Relaxed surfaces of NiHf2Gd4O12 (P-1)

Miller indices refer to the conventional cell with roughly a = 6.3 Å, b = 6.3 Å, c = 6.3 Å, alpha = 99.3°, beta = 99.3°, gamma = 99.3°. A slab's termination, or an adsorbate's site, needn't be the most stable one. Unless it was free, the lattice is the bulk crystal's, which may come from another functional.

A (02-1) slab (12 Gd, 6 Hf, 3 Ni and 36 O atoms, net moment 2 μB), relaxed in r2SCAN:
57
Lattice="6.3498 0 0 -3.1425 13.0678 0 0 0 23.2803" pbc="T T F"
O -0.786 5.479 6.529
O 2.397 7.617 6.516
O -1.18 9.487 6.741
O 1.911 3.844 6.8
Gd 0.094 7.529 7.094
O 2.748 11.175 7.325
O -1.306 12.796 7.309
Gd 3.353 5.583 7.385
Gd 0.314 11.124 7.368
Gd 2.843 1.893 7.495
Hf 3.327 9.083 7.552
Hf 0.149 4.13 7.718
O 4.531 0.248 7.835
Ni -3.072 12.994 7.751
O 4.524 3.564 8.023
O 0.548 1.777 8.129
O 4.432 7.423 8.25
O 1.159 9.09 8.35
O 0.783 5.894 8.586
O 0.074 11.112 9.522
O -2.932 12.87 9.526
O 2.89 1.987 9.691
O 3.315 9.377 9.654
O 2.978 5.361 9.798
O 0.539 3.746 9.86
Gd 4.202 0.03 10.114
Gd 4.459 3.724 10.317
Hf 1.009 1.625 10.397
Ni 1.148 5.548 10.393
Hf 1.276 9.495 10.367
Gd 4.182 7.36 10.458
Gd -1.939 11.035 10.662
O 1.75 7.339 10.922
O -0.682 5.732 10.985
O 5.331 1.686 11.128
O -0.606 9.125 11.118
O 2.089 11.288 11.165
O -0.982 13.025 11.267
O 1.514 5.208 12.197
O 1.14 2.023 12.425
O 4.215 3.672 12.528
O 1.739 9.282 12.657
O 4.13 7.536 12.761
O -2.243 10.848 13.024
Hf 2.145 6.987 13.058
Ni 2.252 11.194 13.067
Hf 5.32 2.022 13.229
Gd -0.532 9.166 13.302
Gd 1.959 0.018 13.417
Gd -1.062 5.513 13.393
O 2.793 13.031 13.506
O 0.548 11.365 13.587
Gd 2.201 3.59 13.686
O 3.471 1.612 14.034
O 0.38 7.234 13.998
O 3.085 5.627 14.249
O -0.1 3.484 14.266

A (02-1) slab with H added as an adsorbate (12 Gd, 1 H, 6 Hf, 3 Ni and 36 O atoms, net moment 1 μB), relaxed in r2SCAN with the first 19 atoms held:
58
Lattice="6.3498 0 0 -3.1425 13.0678 0 0 0 23.2803" pbc="T T F"
O -0.786 5.479 6.529
O 2.397 7.617 6.516
O -1.18 9.487 6.741
O 1.911 3.844 6.8
Gd 0.094 7.529 7.094
O 2.748 11.175 7.325
O -1.306 12.796 7.309
Gd 3.353 5.583 7.385
Gd 0.314 11.124 7.368
Gd 2.843 1.893 7.495
Hf 3.327 9.083 7.552
Hf 0.149 4.13 7.718
O 4.531 0.248 7.835
Ni -3.072 12.994 7.751
O 4.524 3.564 8.023
O 0.548 1.777 8.129
O 4.432 7.423 8.25
O 1.159 9.09 8.35
O 0.783 5.894 8.586
O 0.055 11.105 9.509
O -2.941 12.878 9.527
O 2.886 1.993 9.69
O 3.311 9.358 9.655
O 2.974 5.357 9.809
O 0.528 3.742 9.862
Gd 4.204 0.005 10.117
Gd 4.449 3.709 10.314
Hf 1.001 1.624 10.375
Ni 1.144 5.547 10.4
Hf 1.279 9.515 10.37
Gd 4.177 7.355 10.456
Gd -1.956 11.032 10.633
O 1.755 7.336 10.943
O -0.691 5.724 10.991
O 5.322 1.668 11.14
O -0.592 9.113 11.122
O 2.053 11.278 11.175
O -0.996 13.029 11.243
O 1.499 5.207 12.212
O 1.121 2.021 12.42
O 4.206 3.649 12.534
O 1.741 9.293 12.729
O 4.139 7.545 12.774
O -2.134 10.852 12.952
Hf 2.143 6.997 13.066
Ni 2.35 11.14 13.112
Hf 5.31 2.011 13.231
Gd -0.558 9.138 13.297
Gd 1.869 0.032 13.37
Gd -1.053 5.498 13.382
O 2.792 13.002 13.578
Gd 2.197 3.585 13.681
O 0.564 11.442 13.853
O 3.467 1.56 14.034
O 0.374 7.214 14.004
O 3.094 5.618 14.242
O -0.106 3.468 14.271
H 0.903 12.072 14.509

A (02-1) slab with H added as an adsorbate (12 Gd, 1 H, 6 Hf, 3 Ni and 36 O atoms, net moment 1 μB), relaxed in r2SCAN with the first 19 atoms held:
58
Lattice="6.3498 0 0 -3.1425 13.0678 0 0 0 23.2803" pbc="T T F"
O -0.786 5.479 6.529
O 2.397 7.617 6.516
O -1.18 9.487 6.741
O 1.911 3.844 6.8
Gd 0.094 7.529 7.094
O 2.748 11.175 7.325
O -1.306 12.796 7.309
Gd 3.353 5.583 7.385
Gd 0.314 11.124 7.368
Gd 2.843 1.893 7.495
Hf 3.327 9.083 7.552
Hf 0.149 4.13 7.718
O 4.531 0.248 7.835
Ni -3.072 12.994 7.751
O 4.524 3.564 8.023
O 0.548 1.777 8.129
O 4.432 7.423 8.25
O 1.159 9.09 8.35
O 0.783 5.894 8.586
O 0.061 11.116 9.51
O -2.929 12.886 9.532
O 2.888 1.994 9.701
O 3.308 9.365 9.652
O 2.977 5.353 9.794
O 0.53 3.738 9.867
Gd 4.209 0.003 10.12
Gd 4.455 3.727 10.301
Hf 1.013 1.614 10.401
Ni 1.147 5.544 10.392
Hf 1.269 9.518 10.361
Gd 4.178 7.367 10.457
Gd -1.959 11.031 10.66
O 1.747 7.325 10.923
O -0.683 5.736 10.984
O -0.604 9.116 11.105
O 5.335 1.68 11.152
O 2.075 11.286 11.173
O -0.98 13.036 11.271
O 1.516 5.194 12.193
O 1.104 1.966 12.489
O 4.214 3.691 12.528
O 1.737 9.23 12.673
O 4.11 7.537 12.763
O -2.219 10.851 12.966
Hf 2.124 6.991 13.052
Ni 2.238 11.032 13.104
Hf 5.354 2.14 13.207
Gd -0.547 9.199 13.295
Gd -1.079 5.574 13.395
Gd -1.071 12.99 13.425
O 0.478 11.324 13.601
Gd 2.199 3.599 13.68
O 2.746 13.017 13.805
O 3.557 1.567 14.04
O 0.368 7.233 14.007
O -0.086 3.57 14.268
O 3.069 5.619 14.254
H 2.079 12.948 14.503

A (02-1) slab with H added as an adsorbate (12 Gd, 1 H, 6 Hf, 3 Ni and 36 O atoms, net moment 1 μB), relaxed in r2SCAN with the first 19 atoms held:
58
Lattice="6.3498 0 0 -3.1425 13.0678 0 0 0 23.2803" pbc="T T F"
O -0.786 5.479 6.529
O 2.397 7.617 6.516
O -1.18 9.487 6.741
O 1.911 3.844 6.8
Gd 0.094 7.529 7.094
O 2.748 11.175 7.325
O -1.306 12.796 7.309
Gd 3.353 5.583 7.385
Gd 0.314 11.124 7.368
Gd 2.843 1.893 7.495
Hf 3.327 9.083 7.552
Hf 0.149 4.13 7.718
O 4.531 0.248 7.835
Ni -3.072 12.994 7.751
O 4.524 3.564 8.023
O 0.548 1.777 8.129
O 4.432 7.423 8.25
O 1.159 9.09 8.35
O 0.783 5.894 8.586
O 0.047 11.095 9.505
O -2.945 12.862 9.53
O 2.892 1.984 9.689
O 3.33 9.36 9.658
O 2.972 5.368 9.812
O 0.53 3.76 9.857
Gd 1.063 13.057 10.143
Gd 4.448 3.704 10.318
Hf 1.265 9.51 10.307
Hf 1.013 1.609 10.402
Ni 1.135 5.546 10.397
Gd 4.166 7.351 10.475
Gd -1.96 11.047 10.693
O -0.695 5.738 10.993
O 1.752 7.368 10.968
O 5.326 1.669 11.136
O -0.537 9.139 11.203
O 2.064 11.203 11.198
O -1.002 13.039 11.25
O 1.488 5.167 12.2
O 1.135 2.038 12.416
O 4.209 3.672 12.524
O 4.042 7.624 12.791
H 2.892 9.175 12.911
O 1.926 9.286 13.006
O -2.222 10.863 13.017
Hf 2.102 6.891 13.104
Hf 5.336 2.018 13.238
Ni 2.252 11.302 13.176
Gd -1.071 5.488 13.403
Gd -0.535 9.258 13.365
Gd -1.15 13.046 13.434
O 0.438 11.401 13.542
O 5.943 0.016 13.586
Gd 2.205 3.537 13.692
O 3.479 1.617 14.041
O 0.339 7.231 13.981
O -0.106 3.509 14.269
O 3.086 5.588 14.267

A (02-1) slab with H added as an adsorbate (12 Gd, 1 H, 6 Hf, 3 Ni and 36 O atoms, net moment 1 μB), relaxed in r2SCAN with the first 19 atoms held:
58
Lattice="6.3498 0 0 -3.1425 13.0678 0 0 0 23.2803" pbc="T T F"
O -0.786 5.479 6.529
O 2.397 7.617 6.516
O -1.18 9.487 6.741
O 1.911 3.844 6.8
Gd 0.094 7.529 7.094
O 2.748 11.175 7.325
O -1.306 12.796 7.309
Gd 3.353 5.583 7.385
Gd 0.314 11.124 7.368
Gd 2.843 1.893 7.495
Hf 3.327 9.083 7.552
Hf 0.149 4.13 7.718
O 4.531 0.248 7.835
Ni -3.072 12.994 7.751
O 4.524 3.564 8.023
O 0.548 1.777 8.129
O 4.432 7.423 8.25
O 1.159 9.09 8.35
O 0.783 5.894 8.586
O 0.047 11.116 9.504
O -2.938 12.877 9.521
O 3.302 9.356 9.649
O 2.905 1.991 9.69
O 2.968 5.35 9.811
O 0.531 3.747 9.86
Gd 1.064 13.057 10.128
Gd 4.447 3.714 10.327
Hf 1.022 1.616 10.359
Ni 1.141 5.547 10.394
Hf 1.256 9.52 10.367
Gd 4.177 7.368 10.46
Gd -1.98 11.024 10.647
O 1.736 7.337 10.924
O -0.703 5.714 10.998
O 5.372 1.68 11.123
O -0.614 9.123 11.111
O 2.061 11.273 11.16
O -1.015 13.042 11.246
O 1.504 5.224 12.207
O 1.178 2.043 12.446
O 4.207 3.571 12.582
O 4.106 7.544 12.749
O 1.714 9.261 12.714
Hf 2.109 7.056 13.044
O -2.252 10.878 12.961
Ni 2.2 11.171 13.127
Hf 5.51 2.04 13.178
Gd -0.546 9.228 13.306
Gd -1.091 5.563 13.384
Gd -1.262 12.929 13.388
O 5.907 0.029 13.618
O 0.408 11.377 13.59
Gd 2.184 3.694 13.697
O 0.34 7.226 14.003
O 3.533 1.563 14.274
O -0.044 3.519 14.283
O 3.075 5.663 14.252
H 3.872 1.058 15.024

A (02-1) slab with H added as an adsorbate (12 Gd, 1 H, 6 Hf, 3 Ni and 36 O atoms, net moment 3 μB), relaxed in r2SCAN with the first 19 atoms held:
58
Lattice="6.3498 0 0 -3.1425 13.0678 0 0 0 23.2803" pbc="T T F"
O -0.786 5.479 6.529
O 2.397 7.617 6.516
O -1.18 9.487 6.741
O 1.911 3.844 6.8
Gd 0.094 7.529 7.094
O 2.748 11.175 7.325
O -1.306 12.796 7.309
Gd 3.353 5.583 7.385
Gd 0.314 11.124 7.368
Gd 2.843 1.893 7.495
Hf 3.327 9.083 7.552
Hf 0.149 4.13 7.718
O 4.531 0.248 7.835
Ni -3.072 12.994 7.751
O 4.524 3.564 8.023
O 0.548 1.777 8.129
O 4.432 7.423 8.25
O 1.159 9.09 8.35
O 0.783 5.894 8.586
O 0.053 11.124 9.514
O -2.943 12.871 9.526
O 2.926 1.977 9.693
O 3.302 9.381 9.656
O 2.985 5.342 9.794
O 0.528 3.74 9.856
Gd 4.204 0.019 10.139
Gd 4.462 3.71 10.35
Hf 1.241 9.493 10.343
Hf 1.028 1.633 10.371
Ni 1.159 5.548 10.383
Gd 4.173 7.368 10.453
Gd -1.971 11.055 10.677
O 1.74 7.317 10.872
O -0.679 5.744 10.987
O -0.631 9.153 11.125
O 5.404 1.641 11.195
O 2.042 11.261 11.198
O -1.023 13.049 11.29
O 1.554 5.234 12.19
O 1.275 2.179 12.382
O 4.266 3.67 12.588
O 1.678 9.124 12.609
O 4.097 7.602 12.75
Hf 2.113 7.022 13.038
O -2.272 10.927 13.049
Ni 2.145 10.889 13.057
Hf 5.677 2.167 13.248
Gd -0.584 9.202 13.326
Gd -1.059 5.591 13.388
Gd -1.2 13.009 13.481
Gd 2.286 3.717 13.724
O 0.505 11.317 13.758
O 0.359 7.258 14.014
O -0.046 0.529 14.143
O 3.644 1.575 14.229
O 0.052 3.72 14.274
O 3.107 5.706 14.269
H 4.065 1.078 14.945

A (02-1) slab with H added as an adsorbate (12 Gd, 1 H, 6 Hf, 3 Ni and 36 O atoms, net moment 3 μB), relaxed in r2SCAN with the first 19 atoms held:
58
Lattice="6.3498 0 0 -3.1425 13.0678 0 0 0 23.2803" pbc="T T F"
O -0.786 5.479 6.529
O 2.397 7.617 6.516
O -1.18 9.487 6.741
O 1.911 3.844 6.8
Gd 0.094 7.529 7.094
O 2.748 11.175 7.325
O -1.306 12.796 7.309
Gd 3.353 5.583 7.385
Gd 0.314 11.124 7.368
Gd 2.843 1.893 7.495
Hf 3.327 9.083 7.552
Hf 0.149 4.13 7.718
O 4.531 0.248 7.835
Ni -3.072 12.994 7.751
O 4.524 3.564 8.023
O 0.548 1.777 8.129
O 4.432 7.423 8.25
O 1.159 9.09 8.35
O 0.783 5.894 8.586
O 0.057 11.121 9.514
O -2.93 12.885 9.538
O 2.91 1.983 9.699
O 3.309 9.385 9.657
O 2.989 5.346 9.785
O 0.529 3.732 9.863
Gd 4.213 0.021 10.128
Gd 4.468 3.721 10.323
Hf 1.247 9.492 10.337
Hf 1.027 1.633 10.415
Ni 1.158 5.544 10.382
Gd 4.171 7.368 10.454
Gd -1.959 11.066 10.689
O 1.742 7.307 10.874
O -0.67 5.76 10.975
O -0.627 9.16 11.136
O 5.362 1.652 11.212
O 2.057 11.255 11.196
O -0.97 13.042 11.301
O 1.547 5.205 12.179
O 1.187 2.085 12.439
O 4.259 3.745 12.54
O 1.686 9.1 12.598
O 4.092 7.6 12.765
Hf 2.112 6.98 13.044
Ni 2.204 10.822 13.039
O -2.247 10.936 13.077
Hf 5.469 2.208 13.274
Gd -0.577 9.2 13.326
Gd -1.074 5.602 13.403
Gd 2.172 0.011 13.489
Gd 2.263 3.633 13.698
O 0.593 11.338 13.754
O 3.642 1.621 14.035
O 0.364 7.262 14.016
O 0.019 0.529 14.294
O -0.021 3.709 14.263
O 3.088 5.665 14.266
H 5.767 0.025 14.848

A (02-1) slab (12 Gd, 6 Hf, 3 Ni and 36 O atoms, net moment 2 μB), relaxed in r2SCAN with the first 19 atoms held:
57
Lattice="6.3498 0 0 -3.1425 13.0678 0 0 0 23.2803" pbc="T T F"
O -0.786 5.479 6.529
O 2.397 7.617 6.516
O -1.18 9.487 6.741
O 1.911 3.844 6.8
Gd 0.094 7.529 7.094
O 2.748 11.175 7.325
O -1.306 12.796 7.309
Gd 3.353 5.583 7.385
Gd 0.314 11.124 7.368
Gd 2.843 1.893 7.495
Hf 3.327 9.083 7.552
Hf 0.149 4.13 7.718
O 4.531 0.248 7.835
Ni -3.072 12.994 7.751
O 4.524 3.564 8.023
O 0.548 1.777 8.129
O 4.432 7.423 8.25
O 1.159 9.09 8.35
O 0.783 5.894 8.586
O 0.06 11.125 9.516
O -2.928 12.883 9.539
O 2.906 1.981 9.697
O 3.312 9.391 9.657
O 2.988 5.349 9.78
O 0.529 3.727 9.861
Gd 4.215 0.024 10.129
Gd 4.464 3.728 10.324
Hf 1.25 9.493 10.34
Hf 1.02 1.629 10.401
Ni 1.159 5.543 10.381
Gd 4.172 7.37 10.454
Gd -1.956 11.066 10.698
O 1.742 7.303 10.87
O -0.669 5.76 10.97
O -0.623 9.159 11.134
O 5.361 1.665 11.207
O 2.058 11.258 11.205
O -0.963 13.05 11.311
O 1.545 5.201 12.181
O 1.191 2.122 12.429
O 4.224 3.77 12.532
O 1.701 9.09 12.582
O 4.09 7.594 12.761
Hf 2.11 6.975 13.043
Ni 2.228 10.805 13.048
O -2.228 10.915 13.075
Hf 5.44 2.232 13.273
Gd -0.568 9.19 13.329
Gd -1.086 5.61 13.406
Gd -0.876 13.02 13.505
Gd 2.247 3.643 13.736
O 0.606 11.278 13.768
O 3.656 1.632 14.045
O 0.365 7.258 14.016
O 0.213 0.66 14.086
O -0.044 3.736 14.26
O 3.077 5.669 14.279
